Relaxed structures from a DFT study of the coincidence interface of Ru(0001) with TiN(001)

They can include metastable forms and reference structures, such as a clean host or a free molecule. Learned potentials proposed many of the starting structures, and made any amorphous part.

A slab (N44Ru58Ti44), relaxed in r2SCAN with the first 22 atoms held:
146
Lattice="-2.7043 9.368 0 -10.8172 0 0 0 0 27.9953" pbc="T T F"
N 0 0 21.995
Ti -2.09 0.426 21.995
N -4.179 0.852 21.995
Ti -6.269 1.277 21.995
N -8.359 1.703 21.995
Ti -10.448 2.129 21.995
N -1.721 2.555 21.995
Ti -3.811 2.981 21.995
N -5.9 3.407 21.995
Ti -7.99 3.832 21.995
N -10.08 4.258 21.995
Ti -1.352 4.684 21.995
N -3.442 5.11 21.995
Ti -5.532 5.536 21.995
N -7.621 5.961 21.995
Ti -9.711 6.387 21.995
N -11.801 6.813 21.995
Ti -3.073 7.239 21.995
N -5.163 7.665 21.995
Ti -7.252 8.091 21.995
N -9.342 8.516 21.995
Ti -11.432 8.942 21.995
Ru -9.424 0.08 7.524
Ru -1.316 0.056 7.548
Ru -10.781 2.436 7.532
Ru -12.13 4.762 7.535
Ru -10.764 7.089 7.548
Ru -2.673 7.09 7.541
Ru -6.691 0.059 7.563
Ru -4.012 0.054 7.582
Ru -8.042 2.409 7.56
Ru -5.362 2.407 7.588
Ru -2.677 2.397 7.569
Ru -6.7 4.75 7.591
Ru -4.03 4.738 7.59
Ru -9.412 4.759 7.571
Ru -8.042 7.091 7.585
Ru -5.371 7.084 7.59
Ru -10.776 0.868 9.536
Ru -12.116 7.88 9.532
Ru -8.06 0.839 9.591
Ru -2.643 0.848 9.63
Ru -5.368 0.85 9.632
Ru -9.406 3.191 9.577
Ru -6.734 3.185 9.63
Ru -3.994 3.194 9.639
Ru -1.333 3.211 9.567
Ru -10.78 5.526 9.588
Ru -8.08 5.521 9.639
Ru -2.655 5.514 9.609
Ru -9.428 7.853 9.602
Ru -6.705 7.892 9.649
Ru -4.001 7.863 9.619
Ru -5.352 5.542 9.656
Ru -9.423 0.072 11.641
Ru -10.791 2.46 11.604
Ru -2.577 7.029 11.637
Ru -6.755 0.042 11.739
Ru -1.211 0.045 11.688
Ru -5.44 2.391 11.717
Ru -12.136 4.724 11.689
Ru -6.774 4.727 11.744
Ru -8.111 7.089 11.723
Ru -4.046 0.084 11.757
Ru -8.053 2.387 11.816
Ru -2.564 2.357 11.774
Ru -3.971 4.744 11.813
Ru -9.392 4.761 11.797
Ru -10.782 7.128 11.752
Ru -5.372 7.098 11.8
Ru -2.302 0.621 13.842
Ru -10.105 1.758 13.799
Ru -3.981 3.016 13.808
Ru -3.486 7.586 13.778
Ru -6.316 1.346 13.881
Ru -8.019 3.85 13.896
Ru -5.485 5.557 13.854
Ru -9.541 6.364 13.864
Ru -7.104 8.039 13.861
Ru -11.221 8.773 13.861
Ti -1.732 2.59 15.622
Ti -10.088 4.275 15.627
Ti -3.423 5.094 15.623
Ti -11.778 6.78 15.619
Ti -2.71 9.357 15.643
Ti -4.211 0.858 15.712
Ti -8.309 1.703 15.701
Ti -5.913 3.431 15.741
N -1.352 4.681 15.717
Ti -7.611 5.946 15.744
Ti -5.206 7.667 15.726
Ti -9.308 8.511 15.71
N -2.1 0.44 15.84
N -10.454 2.132 15.774
N -3.818 2.993 15.817
N -3.065 7.225 15.761
N -11.423 8.923 15.849
N -6.261 1.273 15.884
N -7.985 3.826 15.885
N -5.533 5.54 15.861
N -9.702 6.378 15.851
N -7.257 8.097 15.869
Ti -2.078 0.436 17.842
N -4.176 0.859 17.829
N -8.364 1.702 17.828
Ti -10.458 2.133 17.803
N -1.719 2.562 17.779
Ti -3.796 2.99 17.846
N -5.896 3.411 17.835
N -10.088 4.257 17.793
Ti -1.352 4.682 17.847
N -3.432 5.109 17.784
N -7.623 5.959 17.838
N -11.803 6.805 17.783
Ti -3.061 7.232 17.812
N -5.157 7.667 17.829
N -9.344 8.511 17.83
Ti -11.445 8.936 17.835
N -2.705 9.366 17.798
Ti -6.27 1.276 17.893
Ti -8.009 3.827 17.879
Ti -5.512 5.539 17.881
Ti -9.727 6.38 17.854
Ti -7.252 8.095 17.896
Ti 0 0 19.945
Ti -8.368 1.704 19.95
Ti -1.715 2.565 19.938
Ti -5.895 3.406 19.948
Ti -10.091 4.252 19.943
Ti -3.431 5.114 19.939
Ti -7.625 5.964 19.949
Ti -11.807 6.804 19.94
Ti -5.155 7.662 19.945
N -2.086 0.429 19.981
Ti -4.174 0.85 19.951
N -6.27 1.278 19.994
N -10.452 2.128 19.969
N -3.804 2.984 19.981
N -7.993 3.833 19.993
N -1.352 4.684 19.98
N -5.528 5.535 19.991
N -9.717 6.384 19.984
N -3.07 7.239 19.97
N -7.252 8.091 19.994
Ti -9.349 8.519 19.952
N -11.436 8.939 19.98

A slab (N44Ru59Ti44), relaxed in r2SCAN with the first 22 atoms held:
147
Lattice="-2.7043 9.368 0 -10.8172 0 0 0 0 27.9953" pbc="T T F"
N 0 0 21.995
Ti -2.09 0.426 21.995
N -4.179 0.852 21.995
Ti -6.269 1.277 21.995
N -8.359 1.703 21.995
Ti -10.448 2.129 21.995
N -1.721 2.555 21.995
Ti -3.811 2.981 21.995
N -5.9 3.407 21.995
Ti -7.99 3.832 21.995
N -10.08 4.258 21.995
Ti -1.352 4.684 21.995
N -3.442 5.11 21.995
Ti -5.532 5.536 21.995
N -7.621 5.961 21.995
Ti -9.711 6.387 21.995
N -11.801 6.813 21.995
Ti -3.073 7.239 21.995
N -5.163 7.665 21.995
Ti -7.252 8.091 21.995
N -9.342 8.516 21.995
Ti -11.432 8.942 21.995
Ru -6.149 1.968 7.507
Ru -3.397 1.961 7.487
Ru -0.68 1.96 7.547
Ru -7.5 4.296 7.525
Ru -4.761 4.307 7.478
Ru -2.027 4.306 7.54
Ru -8.848 6.627 7.54
Ru -3.382 6.64 7.51
Ru -6.127 6.653 7.475
Ru -7.491 8.996 7.487
Ru -4.745 8.986 7.487
Ru -8.843 1.943 7.582
Ru -10.183 4.284 7.61
Ru -11.519 6.621 7.59
Ru -12.859 8.962 7.564
Ru -10.196 8.966 7.56
Ru -3.406 0.383 9.508
Ru -4.754 2.737 9.498
Ru -2.069 2.726 9.55
Ru -6.106 5.094 9.487
Ru -3.429 5.059 9.532
Ru -7.47 7.449 9.504
Ru -4.777 7.405 9.495
Ru -8.82 0.387 9.643
Ru -6.123 0.427 9.55
Ru -0.715 0.385 9.573
Ru -7.49 2.758 9.588
Ru -8.834 5.083 9.627
Ru -12.879 7.406 9.629
Ru -10.18 7.402 9.635
Ru -10.164 2.733 9.662
Ru -11.518 5.078 9.676
Ru -6.119 2.019 11.618
Ru -7.418 4.335 11.643
Ru -3.522 6.588 11.624
Ru -6.131 6.689 11.639
Ru -4.751 8.941 11.613
Ru -7.487 9.025 11.628
Ru -3.358 1.933 11.651
Ru -0.813 1.901 11.691
Ru -2.168 4.241 11.67
Ru -4.73 4.272 11.66
Ru -8.785 6.672 11.68
Ru -12.95 8.968 11.722
Ru -10.128 8.963 11.701
Ru -8.779 1.919 11.823
Ru -10.15 4.274 11.934
Ru -11.557 6.644 11.868
Ru -2.166 0.657 13.833
Ru -6.211 0.978 13.806
Ru -10.41 2.316 13.844
Ru -3.864 3.066 13.835
Ru -11.999 4.837 13.84
Ru -5.574 5.456 13.806
Ru -2.744 7.371 13.8
Ru -7.255 7.878 13.817
Ru -11.482 9.209 13.828
Ru -8.184 3.803 13.863
Ru -9.715 6.198 13.879
Ti -4.187 0.84 15.621
Ti -5.9 3.38 15.64
Ti -3.453 5.127 15.644
Ti -5.16 7.667 15.594
Ti -0.033 0.034 15.669
Ti -8.344 1.702 15.671
Ti -1.752 2.59 15.68
Ti -10.092 4.256 15.735
Ti -7.607 5.925 15.692
Ti -11.778 6.839 15.683
Ti -9.335 8.473 15.691
N -2.095 0.428 15.829
N -6.272 1.27 15.818
N -10.466 2.138 15.848
N -3.822 2.988 15.841
N -1.367 4.7 15.841
N -5.525 5.535 15.82
N -3.074 7.264 15.801
N -7.243 8.074 15.825
N -11.42 8.95 15.836
N -7.983 3.82 15.863
N -9.699 6.386 15.874
N -0.005 0.004 17.807
Ti -2.1 0.423 17.837
N -4.181 0.849 17.804
Ti -6.263 1.27 17.848
N -8.358 1.7 17.821
N -1.73 2.56 17.813
Ti -3.82 2.975 17.845
N -5.898 3.403 17.805
N -10.082 4.259 17.844
N -3.445 5.118 17.8
Ti -5.519 5.538 17.84
N -7.612 5.957 17.822
N -11.804 6.819 17.821
Ti -3.081 7.255 17.833
N -5.16 7.666 17.791
Ti -7.234 8.092 17.845
N -9.337 8.516 17.813
Ti -10.455 2.129 17.867
Ti -7.976 3.821 17.865
Ti -1.369 4.701 17.865
Ti -9.705 6.388 17.872
Ti -11.437 8.95 17.853
Ti -0.006 0 19.945
Ti -4.179 0.848 19.949
Ti -1.727 2.557 19.944
Ti -5.897 3.406 19.948
Ti -10.081 4.256 19.949
Ti -3.447 5.114 19.944
Ti -7.613 5.965 19.949
Ti -11.807 6.816 19.949
Ti -5.162 7.663 19.947
Ti -9.338 8.52 19.944
N -2.092 0.425 19.978
N -6.268 1.277 19.979
Ti -8.357 1.699 19.951
N -10.45 2.129 19.985
N -3.812 2.981 19.98
N -7.988 3.831 19.988
N -1.354 4.686 19.985
N -5.53 5.536 19.976
N -9.711 6.388 19.99
N -3.076 7.241 19.975
N -7.25 8.091 19.978
N -11.433 8.942 19.982

A slab (N44Ru61Ti44), relaxed in r2SCAN with the first 22 atoms held:
149
Lattice="-2.7043 9.368 0 -10.8172 0 0 0 0 27.9953" pbc="T T F"
N 0 0 21.995
Ti -2.09 0.426 21.995
N -4.179 0.852 21.995
Ti -6.269 1.277 21.995
N -8.359 1.703 21.995
Ti -10.448 2.129 21.995
N -1.721 2.555 21.995
Ti -3.811 2.981 21.995
N -5.9 3.407 21.995
Ti -7.99 3.832 21.995
N -10.08 4.258 21.995
Ti -1.352 4.684 21.995
N -3.442 5.11 21.995
Ti -5.532 5.536 21.995
N -7.621 5.961 21.995
Ti -9.711 6.387 21.995
N -11.801 6.813 21.995
Ti -3.073 7.239 21.995
N -5.163 7.665 21.995
Ti -7.252 8.091 21.995
N -9.342 8.516 21.995
Ti -11.432 8.942 21.995
Ru -5.547 5.895 7.338
Ru -4.15 8.271 7.343
Ru -10.906 1.236 7.407
Ru -5.539 1.218 7.403
Ru -2.821 1.258 7.36
Ru -6.911 3.549 7.41
Ru -4.163 3.573 7.357
Ru -1.434 3.582 7.381
Ru -10.911 5.91 7.416
Ru -8.251 5.885 7.409
Ru -2.784 5.916 7.358
Ru -9.593 8.23 7.444
Ru -12.247 8.261 7.421
Ru -6.898 8.263 7.369
Ru -8.231 1.213 7.47
Ru -9.571 3.553 7.454
Ru -4.157 6.71 9.34
Ru -4.175 2.019 9.401
Ru -1.473 1.992 9.433
Ru -5.526 4.296 9.375
Ru -2.822 4.35 9.393
Ru -12.283 6.709 9.446
Ru -6.891 6.68 9.376
Ru -8.25 9.048 9.443
Ru -5.502 9.05 9.358
Ru -2.828 9.024 9.426
Ru -9.578 1.997 9.52
Ru -6.871 1.996 9.507
Ru -8.219 4.348 9.512
Ru -10.922 4.356 9.474
Ru -9.548 6.702 9.53
Ru -10.914 9.041 9.532
Ru -5.52 5.887 11.338
Ru -6.823 8.245 11.417
Ru -2.801 1.262 11.54
Ru -1.467 3.531 11.473
Ru -2.834 6.036 11.486
Ru -11.024 1.188 11.572
Ru -5.432 1.18 11.616
Ru -6.844 3.521 11.642
Ru -9.603 3.573 11.643
Ru -4.173 3.632 11.557
Ru -10.956 5.963 11.568
Ru -12.339 8.222 11.603
Ru -4.159 8.289 11.611
Ru -8.25 1.236 11.723
Ru -8.155 5.894 11.689
Ru -9.535 8.259 11.734
Ru -5.69 7.141 13.421
Ru -2.684 4.608 13.512
Ru -11.11 4.428 13.62
Ru -5.559 4.668 13.655
Ru -2.004 0.324 13.793
Ru -6.573 1.739 13.815
Ru -10.12 2.027 13.766
Ru -3.911 2.356 13.754
Ru -8.197 4.069 13.797
Ru -9.608 6.615 13.765
Ru -3.036 7.355 13.77
Ru -7.646 8.728 13.758
Ru -11.214 8.979 13.782
Ti -1.708 2.552 15.586
Ti -7.59 6.008 15.587
Ti -11.808 6.758 15.614
Ti -10.788 0.004 15.654
Ti -8.38 1.694 15.715
N -12.153 4.681 15.664
Ti -3.513 5.144 15.735
N -5.531 5.5 15.725
Ti -9.372 8.534 15.705
N -2.079 0.432 15.829
Ti -4.201 0.829 15.769
N -6.304 1.309 15.844
N -10.445 2.127 15.808
N -3.816 2.919 15.804
Ti -5.933 3.369 15.771
N -7.998 3.875 15.844
Ti -10.03 4.256 15.81
N -9.696 6.425 15.809
N -3.063 7.235 15.814
Ti -5.128 7.711 15.755
N -7.27 8.137 15.782
N -11.434 8.947 15.811
N -4.182 0.85 17.844
N -8.371 1.705 17.836
N -1.718 2.564 17.777
N -5.901 3.407 17.845
N -10.085 4.265 17.847
Ti -1.361 4.676 17.825
N -3.442 5.105 17.817
N -7.615 5.979 17.787
N -11.801 6.799 17.781
N -5.167 7.662 17.83
N -9.35 8.523 17.827
N -13.519 9.365 17.804
Ti -2.074 0.447 17.859
Ti -6.294 1.281 17.89
Ti -10.457 2.107 17.869
Ti -3.793 2.96 17.853
Ti -7.989 3.865 17.888
Ti -5.544 5.533 17.858
Ti -9.705 6.416 17.856
Ti -3.053 7.246 17.862
Ti -7.263 8.089 17.866
Ti -11.439 8.925 17.858
Ti -4.176 0.85 19.949
Ti -1.718 2.564 19.945
Ti -5.9 3.413 19.948
Ti -10.081 4.261 19.94
Ti -3.442 5.11 19.934
Ti -7.619 5.967 19.948
Ti -11.805 6.805 19.943
Ti -5.161 7.658 19.939
Ti -9.348 8.513 19.947
Ti -2.706 9.365 19.946
N -2.089 0.427 19.985
N -6.272 1.277 19.995
Ti -8.366 1.703 19.95
N -10.451 2.129 19.984
N -3.809 2.982 19.983
N -7.991 3.836 19.992
N -1.355 4.685 19.973
N -5.532 5.538 19.982
N -9.713 6.388 19.982
N -3.072 7.237 19.98
N -7.253 8.091 19.986
N -11.435 8.938 19.983

A slab (N44Ru64Ti44), relaxed in r2SCAN with the first 22 atoms held:
152
Lattice="-2.7043 9.368 0 -10.8172 0 0 0 0 27.9953" pbc="T T F"
N 0 0 21.995
Ti -2.09 0.426 21.995
N -4.179 0.852 21.995
Ti -6.269 1.277 21.995
N -8.359 1.703 21.995
Ti -10.448 2.129 21.995
N -1.721 2.555 21.995
Ti -3.811 2.981 21.995
N -5.9 3.407 21.995
Ti -7.99 3.832 21.995
N -10.08 4.258 21.995
Ti -1.352 4.684 21.995
N -3.442 5.11 21.995
Ti -5.532 5.536 21.995
N -7.621 5.961 21.995
Ti -9.711 6.387 21.995
N -11.801 6.813 21.995
Ti -3.073 7.239 21.995
N -5.163 7.665 21.995
Ti -7.252 8.091 21.995
N -9.342 8.516 21.995
Ti -11.432 8.942 21.995
Ru -8.879 5.075 7.147
Ru -8.897 0.39 7.195
Ru -6.167 0.391 7.162
Ru -3.447 0.388 7.193
Ru -0.76 0.386 7.23
Ru -10.244 2.723 7.205
Ru -7.527 2.731 7.156
Ru -4.797 2.73 7.181
Ru -2.107 2.72 7.213
Ru -11.591 5.065 7.208
Ru -6.151 5.074 7.171
Ru -3.451 5.064 7.198
Ru -12.935 7.415 7.224
Ru -10.241 7.422 7.165
Ru -7.509 7.417 7.164
Ru -4.803 7.412 7.194
Ru -7.545 1.166 9.206
Ru -4.795 1.167 9.214
Ru -8.889 3.512 9.212
Ru -6.164 3.5 9.198
Ru -7.528 5.84 9.183
Ru -10.235 5.86 9.222
Ru -4.791 5.866 9.238
Ru -8.891 8.184 9.187
Ru -6.141 8.203 9.233
Ru -10.233 1.169 9.274
Ru -2.099 1.162 9.278
Ru -11.581 3.509 9.267
Ru -3.444 3.513 9.256
Ru -2.113 5.859 9.267
Ru -11.594 8.205 9.255
Ru -3.459 8.199 9.285
Ru -6.178 0.372 11.244
Ru -6.138 5.072 11.247
Ru -7.51 7.402 11.238
Ru -7.554 2.717 11.284
Ru -4.787 2.73 11.308
Ru -8.905 5.061 11.308
Ru -8.897 0.414 11.433
Ru -3.45 0.391 11.405
Ru -2.111 2.702 11.435
Ru -10.228 2.759 11.42
Ru -11.565 5.092 11.378
Ru -3.467 5.063 11.409
Ru -12.927 7.416 11.445
Ru -10.264 7.42 11.354
Ru -4.825 7.418 11.433
Ru -0.754 0.363 11.494
Ru -7.499 5.842 13.236
Ru -6.179 3.514 13.254
Ru -8.856 8.199 13.279
Ru -7.442 1.207 13.424
Ru -4.889 1.162 13.359
Ru -11.536 3.591 13.481
Ru -2.035 5.838 13.475
Ru -8.767 3.576 13.625
Ru -4.92 5.801 13.627
Ru -3.419 8.054 13.64
Ru -6.321 8.172 13.554
Ru -2.103 1.027 13.675
Ru -10.21 1.318 13.65
Ru -3.485 3.431 13.66
Ru -10.173 5.919 13.67
Ru -11.548 8.3 13.68
Ti -5.825 3.38 15.644
Ti -7.677 6.026 15.62
Ti -4.119 0.808 15.709
N -6.287 1.277 15.726
Ti -8.404 1.724 15.721
Ti -1.727 2.6 15.737
N -8.048 3.805 15.727
Ti -3.405 5.151 15.729
N -5.488 5.57 15.744
Ti -5.118 7.645 15.738
N -7.206 8.115 15.731
Ti -9.403 8.585 15.664
N -2.083 0.504 15.792
N -10.443 2.054 15.786
N -3.783 3.041 15.764
Ti -10.13 4.221 15.752
N -1.358 4.675 15.828
N -9.742 6.338 15.76
Ti -11.807 6.754 15.763
N -3.089 7.302 15.785
N -11.443 8.864 15.781
Ti -2.711 9.36 15.758
N -4.185 0.859 17.811
Ti -6.27 1.286 17.845
N -8.354 1.699 17.818
N -1.722 2.56 17.837
N -5.907 3.411 17.792
Ti -7.983 3.845 17.821
N -10.078 4.248 17.835
N -3.446 5.122 17.831
Ti -5.544 5.53 17.838
N -7.62 5.958 17.793
N -11.8 6.807 17.842
N -5.167 7.672 17.827
Ti -7.257 8.084 17.848
N -9.334 8.513 17.801
N -2.704 9.366 17.843
Ti -2.098 0.455 17.878
Ti -10.44 2.102 17.884
Ti -3.816 3.001 17.866
Ti -1.354 4.678 17.892
Ti -9.7 6.379 17.857
Ti -3.084 7.259 17.891
Ti -11.42 8.915 17.868
Ti -10.816 0.002 19.947
Ti -4.184 0.847 19.936
Ti -8.353 1.703 19.94
Ti -1.727 2.557 19.947
Ti -5.906 3.405 19.937
Ti -10.07 4.254 19.944
Ti -3.451 5.112 19.944
Ti -7.62 5.964 19.939
Ti -11.793 6.812 19.946
Ti -5.169 7.663 19.941
Ti -9.338 8.521 19.937
N -2.092 0.425 19.99
N -6.268 1.278 19.983
N -10.448 2.13 19.993
N -3.816 2.98 19.984
N -7.987 3.833 19.974
N -1.352 4.684 20.001
N -5.537 5.534 19.978
N -9.707 6.388 19.981
N -3.073 7.238 19.996
N -7.255 8.089 19.981
N -11.429 8.943 19.987

A slab (N44Ru63Ti44), relaxed in r2SCAN with the first 22 atoms held:
151
Lattice="-2.7043 9.368 0 -10.8172 0 0 0 0 27.9953" pbc="T T F"
N 0 0 21.995
Ti -2.09 0.426 21.995
N -4.179 0.852 21.995
Ti -6.269 1.277 21.995
N -8.359 1.703 21.995
Ti -10.448 2.129 21.995
N -1.721 2.555 21.995
Ti -3.811 2.981 21.995
N -5.9 3.407 21.995
Ti -7.99 3.832 21.995
N -10.08 4.258 21.995
Ti -1.352 4.684 21.995
N -3.442 5.11 21.995
Ti -5.532 5.536 21.995
N -7.621 5.961 21.995
Ti -9.711 6.387 21.995
N -11.801 6.813 21.995
Ti -3.073 7.239 21.995
N -5.163 7.665 21.995
Ti -7.252 8.091 21.995
N -9.342 8.516 21.995
Ti -11.432 8.942 21.995
Ru -5.488 0.099 7.204
Ru -2.757 0.103 7.233
Ru -6.857 2.446 7.22
Ru -4.108 2.449 7.216
Ru -8.219 4.799 7.239
Ru -5.473 4.79 7.207
Ru -6.837 7.131 7.203
Ru -4.108 7.129 7.244
Ru -8.205 0.097 7.27
Ru -0.06 0.092 7.274
Ru -9.545 2.44 7.28
Ru -1.403 2.43 7.269
Ru -10.892 4.79 7.296
Ru -2.75 4.786 7.251
Ru -12.238 7.124 7.301
Ru -9.563 7.126 7.261
Ru -4.137 0.87 9.236
Ru -5.498 3.217 9.234
Ru -6.861 5.564 9.243
Ru -9.542 0.887 9.347
Ru -6.849 0.891 9.267
Ru -1.387 0.885 9.323
Ru -8.198 3.239 9.289
Ru -2.74 3.234 9.289
Ru -9.551 5.574 9.326
Ru -4.1 5.565 9.265
Ru -8.21 7.909 9.259
Ru -5.479 7.896 9.252
Ru -2.752 7.919 9.345
Ru -10.879 3.224 9.361
Ru -12.226 5.558 9.355
Ru -10.897 7.919 9.352
Ru -2.767 0.098 11.307
Ru -4.114 2.443 11.268
Ru -5.487 4.777 11.27
Ru -6.876 7.104 11.318
Ru -5.522 0.083 11.358
Ru -6.888 2.443 11.4
Ru -4.111 7.116 11.376
Ru -0.033 0.099 11.544
Ru -8.206 0.16 11.463
Ru -9.521 2.418 11.474
Ru -1.424 2.425 11.5
Ru -10.879 4.76 11.548
Ru -8.232 4.818 11.478
Ru -2.761 4.773 11.467
Ru -12.235 7.094 11.542
Ru -9.558 7.167 11.494
Ru -4.141 0.896 13.27
Ru -5.461 3.24 13.284
Ru -5.519 7.89 13.299
Ru -4.224 5.531 13.425
Ru -6.77 5.582 13.433
Ru -2.936 3.158 13.613
Ru -8.093 7.98 13.612
Ru -10.981 8.176 13.641
Ru -1.586 0.765 13.662
Ru -6.713 0.982 13.662
Ru -10.779 2.867 13.67
Ru -8.114 3.373 13.702
Ru -12.206 5.28 13.727
Ru -9.559 5.787 13.715
Ru -2.848 7.711 13.692
Ti -10.785 0.047 15.708
Ti -4.183 0.825 15.673
Ti -8.395 1.653 15.71
N -10.432 2.146 15.732
N -3.749 3.008 15.747
Ti -5.965 3.45 15.681
Ti -10.081 4.25 15.741
Ti -3.391 5.066 15.743
Ti -7.667 6.008 15.74
Ti -11.812 6.844 15.746
Ti -5.092 7.605 15.687
N -11.432 8.936 15.723
N -2.048 0.464 15.766
N -6.292 1.245 15.767
Ti -1.679 2.549 15.764
N -8.006 3.778 15.788
N -12.157 4.753 15.812
N -5.536 5.542 15.752
N -9.708 6.334 15.809
N -3.044 7.299 15.785
N -7.301 8.077 15.751
Ti -9.38 8.517 15.757
N -10.815 0.01 17.81
Ti -2.086 0.421 17.848
N -4.176 0.853 17.81
Ti -6.267 1.283 17.848
N -8.356 1.696 17.808
N -1.717 2.56 17.833
Ti -3.813 2.968 17.846
N -5.891 3.402 17.808
N -10.076 4.252 17.835
N -3.443 5.115 17.827
N -7.616 5.958 17.827
N -11.799 6.822 17.837
N -5.167 7.669 17.809
N -9.343 8.513 17.834
Ti -10.444 2.143 17.881
Ti -7.985 3.808 17.857
Ti -12.168 4.711 17.887
Ti -5.532 5.535 17.862
Ti -9.708 6.364 17.886
Ti -3.073 7.264 17.868
Ti -7.249 8.102 17.859
Ti -11.428 8.934 17.886
Ti -0.003 0.006 19.935
Ti -4.179 0.853 19.939
Ti -8.354 1.698 19.936
Ti -1.721 2.553 19.94
Ti -5.897 3.413 19.94
Ti -10.076 4.254 19.946
Ti -3.445 5.103 19.941
Ti -7.616 5.967 19.942
Ti -11.805 6.821 19.945
Ti -5.165 7.659 19.94
Ti -9.339 8.517 19.942
N -2.091 0.424 19.984
N -6.267 1.279 19.983
N -10.447 2.129 19.991
N -3.812 2.978 19.984
N -7.987 3.832 19.986
N -1.352 4.684 19.994
N -5.531 5.535 19.988
N -9.711 6.387 19.994
N -3.075 7.24 19.987
N -7.25 8.093 19.986
N -11.432 8.943 19.993

A slab (N44Ru65Ti44), relaxed in r2SCAN with the first 22 atoms held:
153
Lattice="-2.7043 9.368 0 -10.8172 0 0 0 0 27.9953" pbc="T T F"
N 0 0 21.995
Ti -2.09 0.426 21.995
N -4.179 0.852 21.995
Ti -6.269 1.277 21.995
N -8.359 1.703 21.995
Ti -10.448 2.129 21.995
N -1.721 2.555 21.995
Ti -3.811 2.981 21.995
N -5.9 3.407 21.995
Ti -7.99 3.832 21.995
N -10.08 4.258 21.995
Ti -1.352 4.684 21.995
N -3.442 5.11 21.995
Ti -5.532 5.536 21.995
N -7.621 5.961 21.995
Ti -9.711 6.387 21.995
N -11.801 6.813 21.995
Ti -3.073 7.239 21.995
N -5.163 7.665 21.995
Ti -7.252 8.091 21.995
N -9.342 8.516 21.995
Ti -11.432 8.942 21.995
Ru -11.011 1.738 6.894
Ru -8.31 1.718 6.943
Ru -2.914 1.736 6.906
Ru -9.661 4.065 6.932
Ru -4.258 4.065 6.916
Ru -1.568 4.07 6.914
Ru -11.009 6.405 6.933
Ru -5.634 6.403 6.928
Ru -2.91 6.401 6.914
Ru -12.342 8.741 6.903
Ru -6.993 8.746 6.948
Ru -4.287 8.754 6.9
Ru -5.624 1.72 6.989
Ru -6.982 4.054 6.963
Ru -8.319 6.397 6.951
Ru -9.658 8.733 6.962
Ru -0.179 0.181 8.869
Ru -1.569 2.492 8.948
Ru -11.008 4.82 8.936
Ru -5.63 4.821 8.946
Ru -8.301 0.167 9.001
Ru -5.613 0.154 9.035
Ru -2.953 0.186 8.961
Ru -9.644 2.51 8.992
Ru -6.978 2.503 9.041
Ru -4.271 2.516 9.008
Ru -8.316 4.855 9.021
Ru -2.93 4.855 8.967
Ru -12.383 7.184 8.961
Ru -9.648 7.187 9.017
Ru -7.003 7.202 9.003
Ru -4.272 7.181 8.951
Ru -4.248 8.835 10.911
Ru -10.996 1.684 11.016
Ru -1.54 4.048 11.026
Ru -10.98 6.346 11.029
Ru -5.721 6.344 11.001
Ru -12.385 8.794 10.998
Ru -2.937 1.721 11.112
Ru -4.317 4.085 11.116
Ru -2.928 6.408 11.136
Ru -8.336 1.704 11.192
Ru -5.611 1.743 11.183
Ru -9.68 4.064 11.184
Ru -6.955 4.099 11.191
Ru -9.679 8.725 11.183
Ru -6.958 8.763 11.218
Ru -8.327 6.404 11.273
Ru -4.892 7.566 12.885
Ru -11.975 7.364 12.997
Ru -0.244 0.099 13.096
Ru -1.475 2.481 13.074
Ru -2.9 4.586 13.094
Ru -6.948 2.562 13.242
Ru -11.109 4.81 13.206
Ru -5.656 0.26 13.258
Ru -8.318 4.779 13.329
Ru -9.733 2.462 13.427
Ru -4.387 2.59 13.547
Ru -8.297 0.202 13.609
Ru -5.645 5.011 13.589
Ru -2.849 0.422 13.681
Ru -9.673 6.946 13.727
Ru -7.136 7.522 13.826
Ru -3.116 6.767 14.035
Ti -10.714 0.088 15.535
Ti -1.767 2.591 15.558
N -2.127 0.416 15.706
Ti -4.267 0.873 15.713
Ti -8.29 1.793 15.682
N -10.405 2.17 15.688
N -3.852 2.932 15.736
Ti -5.941 3.362 15.69
Ti -10.048 4.229 15.652
N -5.528 5.472 15.745
Ti -7.612 5.896 15.728
Ti -11.735 6.721 15.721
Ti -5.196 7.673 15.705
Ti -9.358 8.608 15.69
N -11.41 9.008 15.709
N -7.992 3.863 15.838
N -12.143 4.687 15.791
Ti -3.474 4.987 15.787
N -9.7 6.438 15.775
N -7.26 8.04 15.817
N -6.279 1.291 15.92
N -3.077 7.247 15.911
N -10.816 0.026 17.787
Ti -2.077 0.436 17.791
N -4.176 0.843 17.827
N -8.368 1.718 17.824
Ti -10.457 2.127 17.844
N -1.716 2.546 17.781
N -5.898 3.405 17.835
N -10.079 4.261 17.8
N -3.438 5.086 17.842
N -7.618 5.956 17.828
Ti -9.705 6.415 17.844
N -11.791 6.814 17.806
Ti -3.064 7.272 17.84
N -5.165 7.667 17.81
Ti -7.248 8.077 17.845
N -9.35 8.525 17.822
Ti -11.442 8.976 17.834
Ti -6.279 1.273 17.903
Ti -3.812 2.94 17.883
Ti -8.003 3.841 17.889
Ti -12.151 4.659 17.861
Ti -5.529 5.52 17.855
Ti -10.817 0.018 19.944
Ti -4.168 0.85 19.947
Ti -8.369 1.701 19.946
Ti -1.716 2.55 19.936
Ti -5.894 3.415 19.949
Ti -10.085 4.254 19.937
Ti -3.442 5.097 19.935
Ti -7.621 5.965 19.945
Ti -11.798 6.817 19.935
Ti -5.16 7.664 19.941
Ti -9.349 8.513 19.947
N -2.085 0.426 19.967
N -6.27 1.279 20.014
N -10.451 2.131 19.975
N -3.806 2.975 19.986
N -7.99 3.832 20.003
N -1.352 4.68 19.994
N -5.531 5.537 19.981
N -9.712 6.385 19.98
N -3.072 7.242 19.986
N -7.252 8.092 19.982
N -11.436 8.945 19.973
